Relaxed point defects in AlTiN2 (R-3m)

Each is one defect in a periodic cell, named by the atoms that it adds and removes. Nearby atoms may have rearranged, and its site needn't be the most stable one. Unless it was free, the lattice is the bulk crystal's, which may come from another functional.

One interstitial He atom (Al19HeN38Ti19), relaxed in r2SCAN with the lattice free:
77
Lattice="7.2795 0.8406 4.898 2.9118 6.7245 -4.898 5.8236 13.4491 4.898" pbc="T T T"
N 4.375 7.568 -3.777
Ti 4.371 5.881 -2.46
Ti 5.819 8.416 -2.477
N 5.823 6.72 -1.169
N 4.355 9.245 -1.172
N 7.281 9.245 -1.169
N 2.918 6.721 -1.138
N 5.818 11.758 -1.148
N 7.278 14.282 -1.138
Al 7.281 7.562 -0.09
Al 1.46 2.525 -0.019
Al 2.922 5.038 0.005
Al 5.837 5.033 -0.02
Al 4.365 7.57 -0.023
Al 5.814 10.077 -0.02
Al 8.746 10.083 -0.023
Al 7.275 12.599 0.005
Al 8.752 15.118 0.005
N 2.916 3.36 1.123
N 5.828 3.351 1.121
N 7.283 5.826 1.071
N 4.367 5.876 1.119
N 5.777 8.428 1.071
N 8.783 8.431 1.071
N 7.279 10.929 1.119
N 10.2 10.933 1.128
N 5.825 13.443 1.123
N 7.286 15.956 1.128
N 8.743 18.489 1.119
N 8.722 13.44 1.161
N 10.195 15.983 1.161
He 7.281 7.562 1.975
Ti 4.369 4.198 2.438
Ti 7.281 4.212 2.415
Ti 2.916 6.718 2.444
Ti 4.38 9.237 2.415
Ti 10.182 9.236 2.415
Ti 5.825 11.766 2.438
Ti 8.733 11.764 2.444
Ti 11.651 11.761 2.439
Ti 7.277 14.286 2.439
Ti 8.738 16.812 2.444
Ti 11.651 16.811 2.439
Ti 5.729 6.668 2.464
Ti 8.831 6.664 2.464
Ti 7.284 9.353 2.464
Ti 10.193 14.286 2.451
N 7.29 2.529 3.726
N 13.11 17.635 3.726
N 5.823 5.036 3.76
N 8.743 5.039 3.76
N 5.823 10.087 3.76
N 8.735 10.089 3.76
N 7.279 12.615 3.75
N 10.191 12.605 3.753
N 8.738 15.129 3.753
N 11.65 15.126 3.753
N 10.203 17.645 3.75
N 7.281 7.562 3.889
Al 7.282 5.898 4.903
Al 8.721 8.394 4.903
Al 7.279 10.932 4.903
Al 10.186 10.923 4.879
Al 11.645 13.442 4.886
Al 8.736 13.451 4.886
Al 10.198 15.965 4.886
Al 13.109 15.962 4.879
Al 14.556 18.481 4.875
N 10.181 9.244 6.026
N 8.735 11.766 6.021
N 11.641 11.766 6.019
N 10.193 14.286 6.019
N 8.75 6.711 6.059
Ti 10.184 12.593 7.319
Ti 11.663 15.125 7.319
N 11.651 13.444 8.627
Al 13.105 14.299 9.776

One Ti vacancy (Al25N50Ti24), relaxed in r2SCAN:
99
Lattice="-7.2647 -4.1943 4.8772 0 8.3885 4.8772 -7.2647 4.1943 -4.8772" pbc="T T T"
Ti -8.713 3.358 -2.42
Ti -5.816 3.358 -2.42
Ti -7.265 5.867 -2.42
N -11.626 1.676 -1.132
N -8.718 1.668 -1.143
N -5.812 1.668 -1.143
N -2.904 1.676 -1.132
N -10.179 4.199 -1.143
N -7.265 4.194 -1.112
N -4.35 4.199 -1.143
N -8.726 6.716 -1.143
N -5.803 6.716 -1.143
N -7.265 9.23 -1.132
Al -11.626 0 0
Al -8.719 0 0
Al -5.811 0 0
Al -2.904 0 0
Al 0 0 0
Al -10.175 2.514 0.003
Al -4.354 2.514 0.003
Al -1.452 2.515 0
Al -2.905 5.032 0
Al -7.265 7.555 0.003
Al -4.359 7.551 0
Al -5.813 10.068 0
Al -7.265 2.561 0.077
Al -8.68 5.011 0.077
Al -5.85 5.011 0.077
N -13.079 0.837 1.136
N -10.176 0.828 1.147
N -7.265 0.842 1.139
N -4.353 0.828 1.147
N -1.45 0.837 1.136
N -8.786 3.316 1.115
N -5.743 3.316 1.115
N -11.636 3.356 1.147
N -2.894 3.356 1.147
N -10.168 5.87 1.139
N -4.362 5.87 1.139
N -7.265 5.951 1.115
N -8.724 8.399 1.147
N -5.805 8.399 1.147
N -7.265 10.908 1.136
Ti -10.175 -0.846 2.439
Ti -7.265 -0.844 2.439
Ti -4.355 -0.846 2.439
Ti -11.628 1.675 2.438
Ti -8.681 1.742 2.439
Ti -5.849 1.742 2.439
Ti -2.901 1.675 2.438
Ti -13.085 4.194 2.439
Ti -10.096 4.194 2.439
Ti -4.433 4.194 2.439
Ti -1.445 4.194 2.439
Ti -8.681 6.647 2.439
Ti -5.849 6.647 2.439
Ti -11.628 6.714 2.439
Ti -2.901 6.714 2.439
Ti -10.175 9.235 2.439
Ti -7.265 9.233 2.438
Ti -4.355 9.235 2.439
N -7.265 -2.52 3.741
N -8.724 -0.01 3.73
N -5.805 -0.01 3.73
N -10.168 2.518 3.738
N -4.362 2.518 3.738
N -11.636 5.033 3.73
N -2.894 5.033 3.73
N -7.265 7.546 3.738
N -13.079 7.551 3.741
N -10.176 7.56 3.73
N -4.353 7.56 3.73
N -1.45 7.551 3.741
N -7.265 2.438 3.762
N -8.786 5.073 3.762
N -5.743 5.073 3.762
Al -8.68 3.377 4.8
Al -5.85 3.377 4.8
Al -7.265 5.828 4.8
Al -5.813 -1.68 4.877
Al -7.265 0.833 4.875
Al -4.359 0.838 4.877
Al -2.905 3.356 4.877
Al -10.175 5.875 4.875
Al -4.354 5.875 4.875
Al -1.452 5.874 4.877
N -7.265 -0.841 6.01
N -8.726 1.673 6.02
N -5.803 1.673 6.02
N -10.179 4.189 6.02
N -7.265 4.194 5.989
N -4.35 4.189 6.02
N -11.626 6.712 6.01
N -8.718 6.721 6.02
N -5.812 6.721 6.02
N -2.904 6.712 6.01
Ti -7.265 2.522 7.297
Ti -8.713 5.031 7.297
Ti -5.816 5.031 7.297

One Al vacancy (Al24N50Ti25), relaxed in r2SCAN:
99
Lattice="-7.2647 -4.1943 4.8772 0 8.3885 4.8772 -7.2647 4.1943 -4.8772" pbc="T T T"
Ti -8.679 3.378 -2.514
Ti -5.851 3.378 -2.514
Ti -7.265 5.827 -2.514
N -8.718 1.678 -1.151
N -5.812 1.678 -1.151
N -10.171 4.194 -1.151
N -7.265 4.194 -1.166
N -4.359 4.194 -1.151
N -8.718 6.711 -1.151
N -5.812 6.711 -1.151
N -11.624 1.678 -1.131
N -2.906 1.678 -1.131
N -7.265 9.227 -1.131
Al -11.689 0 0
Al -8.729 0 0
Al -5.8 0 0
Al -2.84 0 0
Al -10.171 2.517 -0.012
Al -7.265 2.517 -0.023
Al -4.359 2.517 -0.012
Al -1.42 2.46 0
Al -8.717 5.033 -0.023
Al -5.812 5.033 -0.023
Al -2.9 5.023 0
Al -7.265 7.55 -0.012
Al -4.365 7.56 0
Al -5.844 10.123 0
N -10.161 0.842 1.136
N -4.369 0.842 1.136
N -7.265 0.853 1.119
N -11.616 3.362 1.136
N -8.711 3.359 1.113
N -5.818 3.359 1.113
N -2.913 3.362 1.136
N -10.159 5.865 1.119
N -7.265 5.865 1.113
N -4.371 5.865 1.119
N -8.72 8.379 1.136
N -5.809 8.379 1.136
N -12.993 0.887 1.224
N -1.537 0.887 1.224
N -7.265 10.808 1.224
Ti -10.163 -0.825 2.439
Ti -7.265 -0.792 2.431
Ti -4.367 -0.825 2.439
Ti -11.582 1.701 2.446
Ti -8.702 1.705 2.439
Ti -5.828 1.705 2.439
Ti -2.947 1.701 2.446
Ti -13.061 4.194 2.439
Ti -10.139 4.194 2.439
Ti -7.265 4.194 2.439
Ti -4.391 4.194 2.439
Ti -1.468 4.194 2.439
Ti -11.582 6.687 2.431
Ti -8.702 6.683 2.439
Ti -5.828 6.683 2.439
Ti -2.947 6.687 2.431
Ti -10.163 9.214 2.439
Ti -7.265 9.18 2.446
Ti -4.367 9.214 2.439
N -7.265 -2.42 3.653
N -8.72 0.01 3.742
N -5.809 0.01 3.742
N -11.616 5.026 3.742
N -2.913 5.026 3.742
N -12.993 7.501 3.653
N -10.161 7.547 3.742
N -4.369 7.547 3.742
N -1.537 7.501 3.653
N -10.159 2.523 3.758
N -7.265 2.524 3.764
N -4.371 2.523 3.758
N -8.711 5.029 3.764
N -5.818 5.029 3.764
N -7.265 7.536 3.758
Al -5.844 -1.734 4.877
Al -7.265 0.839 4.889
Al -4.365 0.829 4.877
Al -8.717 3.356 4.901
Al -5.812 3.356 4.901
Al -2.9 3.365 4.877
Al -10.171 5.872 4.889
Al -7.265 5.871 4.901
Al -4.359 5.872 4.889
Al -1.42 5.929 4.877
N -7.265 -0.839 6.009
N -8.718 1.678 6.029
N -5.812 1.678 6.029
N -10.171 4.194 6.029
N -7.265 4.194 6.043
N -4.359 4.194 6.029
N -11.624 6.711 6.009
N -8.718 6.711 6.029
N -5.812 6.711 6.029
N -2.906 6.711 6.009
Ti -7.265 2.562 7.392
Ti -8.679 5.011 7.392
Ti -5.851 5.011 7.392
